Relaxed structures: Pm-3m PdCu3(111) on R-3m YOF(0001)

4 cells of PdCu3(111) on 7 of YOF(0001), with [01-1] along [41-50]; the film is strained by −3.4% and −3.4% in the plane and +2.3% along its normal. The learned potential PET-MAD placed the film on the substrate, for up to three pairs of terminations. DFT then relaxed up to 6 Å on each side of the interface, with the rest of the substrate held and the rest of the film rigid, and the same atoms of each slab alone.

The interface (72 Cu, 42 F, 42 O, 24 Pd and 42 Y atoms), relaxed in r2SCAN+rVV10:
222
Lattice="-1.893 9.8364 0 -7.5721 -6.5576 0 0 0 44.8" pbc="T T F"
F -7.569 -2.182 7.134
F -3.784 -2.182 7.134
F -5.677 1.097 7.134
F -1.891 1.097 7.134
F -7.569 4.375 7.134
F -3.784 4.375 7.134
F -1.891 7.654 7.134
Y -7.572 -4.372 8.197
Y -5.679 -1.093 8.197
Y -1.893 -1.093 8.197
Y -7.572 2.186 8.197
Y -3.786 2.185 8.197
Y -5.679 5.464 8.197
Y -1.893 5.464 8.197
O -5.678 -3.279 8.768
O -7.571 0 8.768
O -3.784 0 8.768
O -9.464 3.279 8.768
O -5.678 3.279 8.768
O -1.892 3.279 8.768
O -3.784 6.558 8.768
O -7.572 -4.371 10.453
O -5.678 -1.092 10.453
O -1.893 -1.092 10.453
O -7.572 2.186 10.453
O -3.785 2.186 10.453
O -5.678 5.465 10.453
O -1.893 5.465 10.453
Y -5.68 -3.278 11.015
Y -7.573 0 11.015
Y -3.787 0 11.015
Y -0.001 0.001 11.015
Y -5.68 3.279 11.015
Y -1.894 3.279 11.015
Y -3.787 6.558 11.015
F -7.572 -2.186 12.075
F -3.786 -2.186 12.075
F -5.679 1.093 12.075
F -1.893 1.093 12.075
F -7.572 4.372 12.075
F -3.786 4.372 12.075
F -1.893 7.65 12.075
F -5.679 -3.279 13.431
F -7.572 0 13.431
F -3.786 0 13.431
F 0 0 13.431
F -5.679 3.279 13.431
F -1.893 3.279 13.431
F -3.786 6.558 13.431
Y -7.572 -2.186 14.478
Y -3.786 -2.186 14.478
Y -5.679 1.093 14.478
Y -1.893 1.093 14.478
Y -7.572 4.372 14.478
Y -3.786 4.372 14.478
Y -1.893 7.65 14.478
O -7.572 -4.372 15.033
O -5.679 -1.093 15.033
O -1.893 -1.093 15.033
O -7.572 2.186 15.033
O -3.786 2.186 15.033
O -5.679 5.465 15.033
O -1.893 5.465 15.033
O -7.572 -2.186 16.75
O -3.786 -2.186 16.75
O -5.679 1.093 16.75
O -1.893 1.093 16.75
O -7.572 4.372 16.75
O -3.786 4.372 16.75
O -1.893 7.65 16.75
Y -7.572 -4.372 17.306
Y -5.679 -1.093 17.306
Y -1.893 -1.093 17.306
Y -7.572 2.186 17.306
Y -3.786 2.186 17.306
Y -5.679 5.465 17.306
Y -1.893 5.465 17.306
F -5.679 -3.279 18.352
F -7.572 0 18.352
F -3.786 0 18.352
F 0 0 18.352
F -5.679 3.279 18.352
F -1.893 3.279 18.352
F -3.786 6.558 18.352
F -7.572 -4.371 19.71
F -5.68 -1.092 19.711
F -1.892 -1.093 19.71
F -7.571 2.187 19.711
F -3.787 2.187 19.71
F -5.679 5.465 19.711
F -1.892 5.464 19.711
Y -7.571 -6.557 20.754
Y -5.679 -3.277 20.758
Y -7.571 -0.002 20.758
Y -3.787 0.001 20.754
Y -5.681 3.281 20.758
Y -1.892 3.279 20.755
Y -3.785 6.558 20.754
O -7.572 -2.187 21.319
O -3.785 -2.185 21.315
O -5.68 1.094 21.318
O -1.895 1.092 21.314
O -7.573 4.376 21.316
O -3.786 4.372 21.316
O -1.889 7.649 21.315
O -5.676 -3.273 23.009
O -7.567 -0.005 23.009
O -3.79 -0.001 23.001
O 0 0.001 22.995
O -5.685 3.28 23.005
O -1.892 3.277 23.001
O -3.783 6.563 22.997
Y -7.576 -2.188 23.574
Y -3.78 -2.183 23.564
Y -5.678 1.095 23.567
Y -1.892 1.093 23.562
Y -7.577 4.375 23.567
Y -3.782 4.371 23.565
Y -1.895 7.649 23.564
F -7.574 -4.382 24.58
F -5.667 -1.095 24.613
F -1.885 -1.075 24.583
F -7.591 2.188 24.574
F -3.797 2.186 24.576
F -5.656 5.473 24.572
F -1.901 5.459 24.583
Pd -7.558 -2.747 27.03
Cu -5.664 -1.1 26.975
Cu -1.4 -0.292 27.029
Pd -3.762 0.538 27.011
Pd -8.489 2.172 26.964
Cu -2.354 4.625 27.034
Pd -4.724 5.461 26.962
Cu -7.062 -5.2 27.057
Cu -5.2 -3.582 27.1
Cu -3.273 -1.919 27.108
Cu -8.005 -0.281 27.087
Cu -6.135 1.332 27.124
Cu -1.892 2.198 27.103
Cu -4.233 2.999 27.052
Cu -6.619 3.828 27.115
Cu -2.831 7.104 27.101
Cu -3.768 4.379 29.145
Cu -6.606 -3.825 29.2
Pd -4.717 -2.18 29.198
Cu -7.071 -1.363 29.177
Cu -2.816 -0.541 29.182
Cu -5.179 0.268 29.178
Cu -7.564 1.106 29.192
Pd -0.926 1.09 29.198
Cu -3.296 1.909 29.199
Pd -5.653 2.733 29.224
Cu -8.027 3.551 29.188
Cu -1.397 3.557 29.192
Cu -6.116 5.196 29.198
Pd -1.869 6.008 29.213
Cu -4.241 6.819 29.19
Cu -2.332 8.475 29.156
Cu -7.539 -6.529 31.345
Pd -5.646 -4.888 31.342
Cu -8.016 -4.069 31.342
Cu -3.755 -3.245 31.346
Cu -6.122 -2.428 31.347
Cu -8.483 -1.611 31.349
Pd -1.857 -1.607 31.328
Cu -4.226 -0.788 31.343
Pd -6.593 0.031 31.334
Cu -8.96 0.851 31.345
Cu -2.335 0.851 31.349
Pd -2.812 3.314 31.332
Cu -5.172 4.135 31.347
Cu -3.284 5.768 31.348
Cu -4.698 1.666 31.356
Cu -7.069 2.489 31.352
Cu -7.062 -5.143 33.499
Cu -5.168 -3.505 33.501
Pd -7.534 -2.683 33.513
Cu -3.276 -1.865 33.499
Cu -5.641 -1.046 33.5
Cu -8.009 -0.225 33.499
Cu -1.382 -0.226 33.501
Pd -3.748 0.596 33.513
Cu -6.115 1.413 33.501
Pd -8.48 2.235 33.513
Cu -1.855 2.233 33.5
Cu -4.223 3.054 33.499
Cu -6.587 3.873 33.5
Cu -2.329 4.692 33.501
Pd -4.694 5.514 33.513
Cu -2.801 7.151 33.5
Cu -6.583 -3.781 35.645
Pd -4.695 -2.137 35.634
Cu -7.059 -1.312 35.644
Cu -2.797 -0.503 35.645
Cu -5.174 0.321 35.644
Cu -7.53 1.137 35.645
Pd -0.909 1.142 35.634
Cu -3.273 1.966 35.644
Pd -5.641 2.781 35.634
Cu -8.005 3.606 35.644
Cu -1.388 3.6 35.644
Cu -3.744 4.416 35.645
Cu -6.12 5.239 35.644
Pd -1.855 6.06 35.634
Cu -4.219 6.885 35.644
Cu -2.334 8.518 35.644
Pd -5.64 -4.87 37.811
Cu -8.002 -4.036 37.765
Cu -6.13 -2.414 37.764
Cu -8.469 -1.605 37.765
Pd -1.854 -1.592 37.811
Cu -4.215 -0.757 37.765
Pd -6.587 0.048 37.811
Cu -8.948 0.882 37.765
Cu -2.344 0.865 37.764
Cu -4.683 1.674 37.765
Cu -7.077 2.504 37.764
Cu -9.415 3.313 37.765
Pd -2.801 3.326 37.811
Cu -5.162 4.161 37.765
Cu -3.291 5.783 37.764
Cu -5.629 6.592 37.765

The strained slab of Pm-3m PdCu3(111) alone (72 Cu and 24 Pd atoms), relaxed in r2SCAN+rVV10:
96
Lattice="-1.893 9.8364 0 -7.5721 -6.5576 0 0 0 24" pbc="T T F"
Cu -7.064 -5.201 6.636
Cu -5.194 -3.582 6.633
Pd -7.554 -2.745 6.578
Cu -3.278 -1.922 6.635
Cu -5.673 -1.093 6.636
Cu -8.011 -0.283 6.636
Cu -1.408 -0.302 6.632
Pd -3.769 0.534 6.577
Cu -6.141 1.337 6.633
Pd -8.501 2.173 6.577
Cu -1.887 2.186 6.636
Cu -4.225 2.996 6.636
Cu -6.619 3.825 6.636
Cu -2.354 4.616 6.632
Pd -4.715 5.452 6.577
Cu -2.833 7.104 6.636
Cu -6.61 -3.827 8.756
Pd -4.713 -2.194 8.777
Cu -7.08 -1.376 8.758
Cu -2.824 -0.549 8.755
Cu -5.18 0.268 8.756
Cu -7.557 1.091 8.756
Pd -0.928 1.085 8.777
Cu -3.295 1.902 8.758
Pd -5.66 2.725 8.778
Cu -8.027 3.542 8.758
Cu -1.394 3.547 8.756
Cu -3.77 4.369 8.755
Cu -6.127 5.186 8.755
Pd -1.874 6.003 8.777
Cu -4.241 6.82 8.758
Cu -2.341 8.465 8.755
Cu -8.021 -4.092 10.919
Cu -6.13 -2.453 10.919
Cu -8.494 -1.634 10.919
Cu -4.235 -0.812 10.918
Pd -6.602 0.007 10.907
Cu -8.968 0.827 10.918
Cu -2.344 0.826 10.919
Cu -4.708 1.645 10.92
Cu -7.077 2.466 10.92
Cu -9.44 3.284 10.919
Pd -2.815 3.286 10.907
Cu -5.182 4.106 10.918
Pd -7.548 4.926 10.907
Cu -3.291 5.744 10.919
Cu -5.654 6.564 10.92
Pd -3.762 8.204 10.907
Cu -7.075 -5.18 13.067
Cu -5.181 -3.542 13.068
Pd -7.546 -2.72 13.08
Cu -3.289 -1.902 13.067
Cu -5.653 -1.083 13.067
Cu -8.021 -0.262 13.067
Cu -1.395 -0.263 13.068
Pd -3.76 0.559 13.08
Cu -6.128 1.376 13.068
Pd -8.493 2.198 13.08
Cu -1.867 2.196 13.067
Cu -4.236 3.017 13.067
Cu -6.6 3.836 13.067
Cu -2.342 4.655 13.068
Pd -4.707 5.477 13.08
Cu -2.814 7.114 13.067
Cu -6.596 -3.818 15.212
Pd -4.707 -2.174 15.201
Cu -7.072 -1.349 15.211
Cu -2.81 -0.54 15.212
Cu -5.186 0.284 15.211
Cu -7.543 1.1 15.212
Pd -0.921 1.105 15.201
Cu -3.286 1.929 15.211
Pd -5.654 2.744 15.201
Cu -8.018 3.569 15.211
Cu -1.4 3.563 15.211
Cu -3.757 4.379 15.212
Cu -6.133 5.202 15.211
Pd -1.868 6.023 15.201
Cu -4.232 6.848 15.211
Cu -2.347 8.481 15.211
Cu -8.014 -4.073 17.332
Cu -6.143 -2.451 17.331
Cu -8.482 -1.642 17.332
Cu -4.228 -0.794 17.332
Cu -8.961 0.845 17.332
Cu -2.357 0.828 17.331
Cu -4.696 1.637 17.332
Cu -7.089 2.467 17.331
Cu -9.428 3.276 17.332
Cu -5.175 4.124 17.332
Cu -3.303 5.746 17.331
Cu -5.642 6.555 17.332
Pd -6.599 0.011 17.378
Pd -2.813 3.289 17.378
Pd -7.546 4.929 17.378
Pd -3.76 8.208 17.378
